Relaxed surfaces of WTi2Co9 (P-3m1)

Miller indices refer to the conventional cell with roughly a = 5.1 Å, c = 6.2 Å. A slab's termination, or an adsorbate's site, needn't be the most stable one. Unless it was free, the lattice is the bulk crystal's, which may come from another functional.

A (0001) slab (18 Co, 4 Ti and 2 W atoms, net moment 14.6 μB), relaxed in r2SCAN:
24
Lattice="5.051 0 0 -2.5255 4.3743 0 0 0 25.0551" pbc="T T F"
Co 0 1.476 7.41
Ti 2.526 1.458 7.388
Co -1.247 3.636 7.41
Co 1.247 3.636 7.41
W 0 0 9.43
Co 2.526 0.006 9.412
Co 1.268 2.184 9.412
Co 3.783 2.184 9.412
Co 1.256 0.725 11.496
Co 3.795 0.725 11.496
Ti 0 2.916 11.497
Co 2.526 2.924 11.496
Co 0 1.45 13.559
Ti 2.526 1.458 13.558
Co -1.27 3.649 13.559
Co 1.27 3.649 13.559
W 0 0 15.625
Co -1.257 2.19 15.643
Co 1.257 2.19 15.643
Co 0 4.368 15.643
Co 1.278 0.738 17.645
Co 3.773 0.738 17.645
Co 2.526 2.898 17.645
Ti 0 2.916 17.667

A (10-11) slab (54 Co, 12 Ti and 6 W atoms, net moment 45.4 μB), relaxed in r2SCAN:
72
Lattice="5.051 0 0 0 15.1602 0 0 0 25.4574" pbc="T T F"
Co 1.185 13.948 7.539
Co 3.866 13.948 7.539
Co 0 0.91 8.016
Ti 2.526 0.912 7.973
Ti 0 8.304 8.011
Co 2.526 8.597 8.188
Co 1.209 10.544 8.531
Co 3.842 10.544 8.531
Co 1.268 3.014 8.6
Co 3.783 3.014 8.6
Co 2.526 5.069 9.097
Co 0 12.549 9.111
W 2.526 12.63 9.174
W 0 5.097 9.256
Co 1.263 7.135 9.699
Co 3.788 7.135 9.699
Co 1.275 14.751 9.741
Co 3.776 14.751 9.741
Co 2.526 1.717 10.322
Co 0 9.243 10.276
Ti 0 1.702 10.382
Ti 2.526 9.277 10.441
Co 1.262 3.81 10.926
Co 3.789 3.81 10.926
Co 1.259 11.375 10.943
Co 3.792 11.375 10.943
Co 0 5.902 11.514
Ti 2.526 5.897 11.527
Co 2.526 13.467 11.511
Ti 0 13.475 11.559
Co 1.269 0.435 12.137
Co 3.782 0.435 12.137
Co 1.254 7.998 12.139
Co 3.797 7.998 12.139
Co 0 2.533 12.715
W 2.526 2.539 12.742
W 0 10.104 12.715
Co 2.526 10.11 12.742
Co 1.271 4.645 13.319
Co 3.78 4.645 13.319
Co 1.256 12.208 13.321
Co 3.795 12.208 13.321
Ti 0 6.746 13.93
Co 2.526 6.742 13.944
Co 0 14.336 13.946
Ti 2.526 14.328 13.898
Co 1.266 1.268 14.514
Co 3.785 1.268 14.514
Co 1.264 8.833 14.532
Co 3.787 8.833 14.532
Ti 0 3.366 15.017
Co 0 10.926 15.135
Ti 2.526 10.941 15.076
Co 2.526 3.4 15.182
Co 1.25 13.052 15.716
Co 3.801 13.052 15.716
Co 1.262 5.508 15.759
Co 3.789 5.508 15.759
W 2.526 7.547 16.201
W 0 0.013 16.283
Co 2.526 0.094 16.346
Co 0 7.574 16.36
Co 1.316 2.1 16.927
Co 3.735 2.1 16.927
Co 1.257 9.629 16.858
Co 3.794 9.629 16.858
Co 0 4.046 17.269
Ti 2.526 4.339 17.446
Co 2.526 11.733 17.441
Ti 0 11.731 17.485
Co 1.34 13.856 17.918
Co 3.711 13.856 17.918

A (10-10) slab (27 Co, 6 Ti and 3 W atoms, net moment 23.5 μB), relaxed in r2SCAN with the first 12 atoms held:
36
Lattice="5.051 0 0 0 6.1906 0 0 0 27.1339" pbc="T T F"
Co 1.263 0 11.744
Co 3.788 0 11.744
Co 0 4.128 12.477
Ti 2.526 4.146 12.473
Co 1.26 2.062 13.204
Co 3.791 2.062 13.204
W 0 0 13.931
Co 2.526 0 13.931
Co 1.26 4.128 14.659
Co 3.791 4.128 14.659
Ti 2.526 2.044 15.39
Co 0 2.062 15.386
Co 1.282 0.166 7.433
Co 3.769 0.166 7.433
Ti 0 4.198 8.128
Co 2.526 4.108 8.156
Co 1.279 2.084 8.75
Co 3.772 2.084 8.75
W 2.526 6.139 9.564
Co 0 6.175 9.581
Co 1.251 4.118 10.271
Co 3.8 4.118 10.271
Ti 0 2.037 11.038
Co 2.526 2.051 10.987
Co 1.279 6.184 16.145
Co 3.772 6.184 16.145
Ti 0 4.127 16.794
Co 2.526 4.132 16.891
Co 1.232 2.047 17.603
Co 3.819 2.047 17.603
Co 0 6.152 18.28
W 2.526 0.043 18.353
Co 1.24 4.125 19.016
Co 3.811 4.125 19.016
Co 2.526 2.265 19.611
Ti 0 1.82 19.695
